Relaxed crystal structures

Ti2SnO6 (P63/mcm), relaxed in r2SCAN+rVV10:
{"group": "P6_3/mcm", "cell": {"a": 4.942, "c": 9.31}, "sites": [["Ti", "4d", "1/3", "2/3", 0], ["Sn", "2a", 0, 0, 0.25], ["O", "12k", 0.339, 0, 0.1132]]}

Ti2SnO6 (Pbcn), relaxed in r2SCAN+rVV10:
{"group": "Pbcn", "cell": {"a": 13.791, "b": 5.574, "c": 4.997}, "sites": [["Sn", "4c", 0, 0.1775, 0.25], ["Ti", "8d", 0.1694, 0.3336, 0.7574], ["O", "8d", 0.0935, 0.3973, 0.4396], ["O", "8d", 0.08, 0.1151, 0.9109], ["O", "8d", 0.2573, 0.1229, 0.5914]]}

Ti2SnO6 (P-421m), relaxed in r2SCAN+rVV10:
{"group": "P-42_1m", "cell": {"a": 4.637, "c": 36.481}, "sites": [["Sn", "2c", 0, 0.5, 0.0224], ["Sn", "2c", 0, 0.5, 0.9332], ["Sn", "2c", 0, 0.5, 0.1117], ["Sn", "2c", 0, 0.5, 0.8442], ["Ti", "2c", 0, 0.5, 0.1988], ["Ti", "2c", 0, 0.5, 0.7608], ["Ti", "2c", 0, 0.5, 0.2789], ["Ti", "2c", 0, 0.5, 0.6806], ["Ti", "2c", 0, 0.5, 0.3593], ["Ti", "2c", 0, 0.5, 0.6003], ["Ti", "2c", 0, 0.5, 0.4396], ["Ti", "2c", 0, 0.5, 0.52], ["O", "4e", 0.3064, 0.8064, 0.0222], ["O", "4e", 0.3064, 0.8064, 0.933], ["O", "4e", 0.3063, 0.8063, 0.1114], ["O", "4e", 0.309, 0.809, 0.8432], ["O", "4e", 0.3004, 0.8004, 0.1996], ["O", "4e", 0.3052, 0.8052, 0.7612], ["O", "4e", 0.3049, 0.8049, 0.2792], ["O", "4e", 0.3049, 0.8049, 0.6808], ["O", "4e", 0.3048, 0.8048, 0.3594], ["O", "4e", 0.3049, 0.8049, 0.6004], ["O", "4e", 0.3049, 0.8049, 0.4398], ["O", "4e", 0.3049, 0.8049, 0.5201]]}

Ti2SnO6 (P21/c), relaxed in r2SCAN+rVV10:
{"group": "P2_1/c", "cell": {"a": 30.146, "b": 4.596, "c": 5.603, "beta": 92.53}, "sites": [["Sn", "4e", 0.045, 0.0002, 0.8561], ["Sn", "4e", 0.1352, -0.001, 0.5702], ["Ti", "4e", 0.2204, -0.004, 0.2492], ["Ti", "4e", 0.2999, 0.0018, 0.6306], ["Ti", "4e", 0.38, -0.0011, 0.2914], ["Ti", "4e", 0.46, 0.0008, 0.6699], ["O", "4e", 0.9838, 0.2038, 0.8668], ["O", "4e", 0.074, 0.2045, 0.5794], ["O", "4e", 0.1059, 0.7937, 0.8442], ["O", "4e", 0.1645, 0.204, 0.2946], ["O", "4e", 0.1935, 0.7658, 0.5398], ["O", "4e", 0.2466, 0.2284, 0.5566], ["O", "4e", 0.2731, 0.7684, 0.328], ["O", "4e", 0.3268, 0.2287, 0.3403], ["O", "4e", 0.353, 0.771, 0.5826], ["O", "4e", 0.4069, 0.2296, 0.5955], ["O", "4e", 0.433, 0.7705, 0.366], ["O", "4e", 0.4869, 0.2292, 0.3791]]}

Ti2SnO6 (Pbcn), relaxed in r2SCAN+rVV10:
{"group": "Pbcn", "cell": {"a": 4.6, "b": 16.735, "c": 4.993}, "sites": [["Sn", "4c", 0, 0.0579, 0.25], ["Ti", "4c", 0, 0.3856, 0.25], ["Ti", "4c", 0, 0.7255, 0.25], ["O", "8d", 0.281, 0.1329, 0.4267], ["O", "8d", 0.2628, 0.4598, 0.407], ["O", "8d", 0.269, 0.7939, 0.425]]}

Ti2SnO6 (P21/c), relaxed in r2SCAN+rVV10:
{"group": "P2_1/c", "cell": {"a": 7.707, "b": 4.614, "c": 5.607, "beta": 103.07}, "sites": [["Sn", "2a", 0, 0, 0], ["Ti", "4e", 0.3418, 0.9953, 0.7668], ["O", "4e", 0.1193, 0.2058, 0.7572], ["O", "4e", 0.2335, 0.7664, 0.0309], ["O", "4e", 0.4465, 0.2304, 0.1]]}

Ti2SnO6 (C2/c), relaxed in r2SCAN+rVV10:
{"group": "C2/c", "cell": {"a": 14.216, "b": 5.534, "c": 5.123, "beta": 99.48}, "sites": [["Sn", "4e", 0, 0.1668, 0.25], ["Ti", "8f", 0.1655, 0.3424, 0.8282], ["O", "8f", 0.0943, 0.3867, 0.4753], ["O", "8f", 0.0773, 0.1226, 0.9497], ["O", "8f", 0.2413, 0.3939, 0.1841]]}

Ti2SnO6 (Pca21), relaxed in r2SCAN+rVV10:
{"group": "Pca2_1", "cell": {"a": 5.568, "b": 27.632, "c": 4.993}, "sites": [["Sn", "4a", 0.4308, 0.0446, 0.25], ["Sn", "4a", 0.9296, 0.1334, 0.2505], ["Ti", "4a", 0.4181, 0.2181, 0.2439], ["Ti", "4a", 0.9192, 0.2986, 0.2421], ["Ti", "4a", 0.4204, 0.3791, 0.2434], ["Ti", "4a", 0.9207, 0.4597, 0.2432], ["O", "4a", 0.348, 0.0854, 0.9237], ["O", "4a", 0.3493, 0.0038, 0.577], ["O", "4a", 0.8458, 0.0921, 0.9267], ["O", "4a", 0.8673, 0.1729, 0.5922], ["O", "4a", 0.3727, 0.2547, 0.9083], ["O", "4a", 0.3523, 0.1802, 0.5601], ["O", "4a", 0.8702, 0.2614, 0.9134], ["O", "4a", 0.8706, 0.3356, 0.5748], ["O", "4a", 0.3703, 0.4162, 0.9119], ["O", "4a", 0.3703, 0.342, 0.5741], ["O", "4a", 0.8704, 0.4226, 0.912], ["O", "4a", 0.8703, 0.4968, 0.5743]]}

Ti2SnO6 (P2/c), relaxed in r2SCAN+rVV10:
{"group": "P2/c", "cell": {"a": 6.791, "b": 5.593, "c": 10.486, "beta": 104.18}, "sites": [["Sn", "2e", 0, 0.16, 0.25], ["Sn", "2f", 0.5, 0.3344, 0.25], ["Ti", "4g", 0.344, 0.8193, 0.4158], ["Ti", "4g", 0.8417, 0.677, 0.422], ["O", "4g", 0.022, 0.3895, 0.4017], ["O", "4g", 0.6964, 0.3855, 0.7311], ["O", "4g", 0.3503, 0.3836, 0.0571], ["O", "4g", 0.0407, 0.8772, 0.3873], ["O", "4g", 0.6999, 0.9017, 0.7131], ["O", "4g", 0.3701, 0.8791, 0.0501]]}

Ti2SnO6 (P2/c), relaxed in r2SCAN+rVV10:
{"group": "P2/c", "cell": {"a": 13.8, "b": 5.574, "c": 4.996, "beta": 90.63}, "sites": [["Ti", "2e", 0, 0.1658, 0.25], ["Sn", "4g", 0.1697, 0.677, 0.2473], ["Ti", "4g", 0.339, 0.1672, 0.2462], ["Ti", "2f", 0.5, 0.6675, 0.25], ["O", "4g", 0.0751, 0.1045, 0.9309], ["O", "4g", 0.0897, 0.6155, 0.9063], ["O", "4g", 0.2495, 0.6154, 0.5891], ["O", "4g", 0.263, 0.1023, 0.5604], ["O", "4g", 0.4122, 0.1227, 0.9126], ["O", "4g", 0.4258, 0.621, 0.9173]]}

Ti2SnO6 (P21/c), relaxed in r2SCAN+rVV10:
{"group": "P2_1/c", "cell": {"a": 15.192, "b": 4.602, "c": 5.604, "beta": 98.06}, "sites": [["Ti", "4e", 0.0802, 0.0021, 0.2096], ["Ti", "4e", 0.2393, 0.5038, 0.4067], ["Sn", "4e", 0.4097, 0.501, 0.8129], ["O", "4e", 0.0263, 0.2282, 0.8917], ["O", "4e", 0.1338, 0.7317, 0.4332], ["O", "4e", 0.1868, 0.2282, 0.1882], ["O", "4e", 0.2931, 0.7347, 0.7242], ["O", "4e", 0.3509, 0.2048, 0.0087], ["O", "4e", 0.469, 0.7088, 0.1148]]}
